Relaxed structures from a DFT study of Sb on Al's site in GaAlAs2 (P-4m2)

They can include metastable forms and reference structures, such as a clean host or a free molecule. Learned potentials proposed many of the starting structures, and made any amorphous part.

A periodic cell (Al11As24Ga12Sb, charge -4), relaxed in DD-RSH-CAM:
48
Lattice="-4.0142 -8.0284 -5.6691 4.0142 -8.0284 5.6691 -8.0284 4.0142 5.6691" pbc="T T T"
Al -5.93 -5.955 -2.962
Al -2 -9.827 -2.818
As -1.993 -12.034 -1.586
As -1.987 -4.099 -1.576
As -6.098 -7.965 -1.524
As -6.006 -3.963 -1.521
As -2.313 -9.074 -0.491
Ga -3.952 -12.008 -0.059
Ga -3.938 -3.946 -0.141
Ga -0.099 -3.91 -0.06
Ga -0.074 -12.031 0.012
Ga -7.976 -3.953 -0.017
Ga -0.063 -15.922 0.128
Ga -4.316 -8.064 0.156
As 0.007 -5.954 1.328
As -8.014 -1.919 1.327
As 0.117 -9.947 1.364
As -8.035 -6.008 1.394
As -4.048 -5.939 1.374
As -3.999 -1.992 1.386
As 0.011 -1.951 1.438
As 0.179 -13.933 1.508
As -4.197 -10.153 1.599
Al -1.968 -9.992 2.678
Al -1.986 -5.989 2.719
Al -6.044 -1.991 2.747
Al -6.028 -5.974 2.811
Al -1.988 -1.98 2.807
Al 2.034 -10.074 2.875
Al -6.16 -10.098 2.976
Sb -9.603 -3.146 3.312
As -1.967 -7.98 4.117
As -6.063 -7.981 4.215
As 2.051 -8.016 4.196
As -5.943 -3.976 4.212
As -1.962 -4.012 4.186
As -6.069 0.006 4.205
As -6.09 -12.1 4.341
Ga -8.101 -3.858 5.449
Ga -3.966 -8 5.56
Ga 0.027 -8.016 5.607
Ga -3.952 -4.031 5.625
Ga -4.041 0.026 5.627
As 0.015 -6.001 7.047
As -4.019 -2.017 7.043
As -3.991 -6.021 7.062
Al -6.039 -2.033 8.447
Al -1.994 -6.003 8.483

A periodic cell (Al11As24Ga12Sb, charge -3, net moment 1 μB), relaxed in DD-RSH-CAM:
48
Lattice="-4.0142 -8.0284 -5.6691 4.0142 -8.0284 5.6691 -8.0284 4.0142 5.6691" pbc="T T T"
Ga -4.055 -8.003 -5.631
Al -5.911 -6.16 -2.952
Al -2.007 -9.961 -2.693
As -2.031 -7.889 -1.459
As -5.967 -4.199 -1.538
As -2.034 -12.038 -1.39
As -6.005 -8.035 -1.365
As -2.08 -3.888 -1.246
Ga -8.042 -4.231 -0.134
Ga -3.948 -8.069 0.035
Ga -0.092 -8.086 0.01
Ga -8.05 -8.02 0.024
Ga -0.016 -3.929 0.042
Ga -4.025 -12.058 0.067
Ga -0.064 -12.132 0.112
Ga -4.112 -3.974 0.126
As -7.005 -2.197 0.527
As 0.019 -6.004 1.383
As 0.165 -14.126 1.493
As -4.021 -10.054 1.517
As -0.049 -10.067 1.496
As -8.055 -6.063 1.496
As -4.018 -6.041 1.481
As 0.052 -1.963 1.504
As -4.025 -1.972 1.588
Sb -9.034 -1.463 2.513
Al -1.952 -5.975 2.821
Al -6.041 -10.059 2.885
Al 1.977 -10.036 2.898
Al -6.02 -6.041 2.879
Al 1.972 -6.003 2.861
Al -6.246 -2.011 2.853
Al -1.963 -1.981 2.875
Al -2.032 -10.048 2.985
As -6.091 -12.117 4.215
As -2.069 -7.931 4.238
As -6.109 -8.052 4.281
As 1.962 -8.007 4.262
As -6.079 -4.025 4.266
As -2.002 -3.993 4.265
As -6.045 0.015 4.261
Ga -0.067 -8.07 5.687
Ga -4.038 -3.99 5.674
Ga -4.188 -8.107 5.816
As -0.004 -6.067 7.118
As -4.066 -5.994 7.094
As -4.033 -2 7.12
Al -2.045 -6.059 8.471
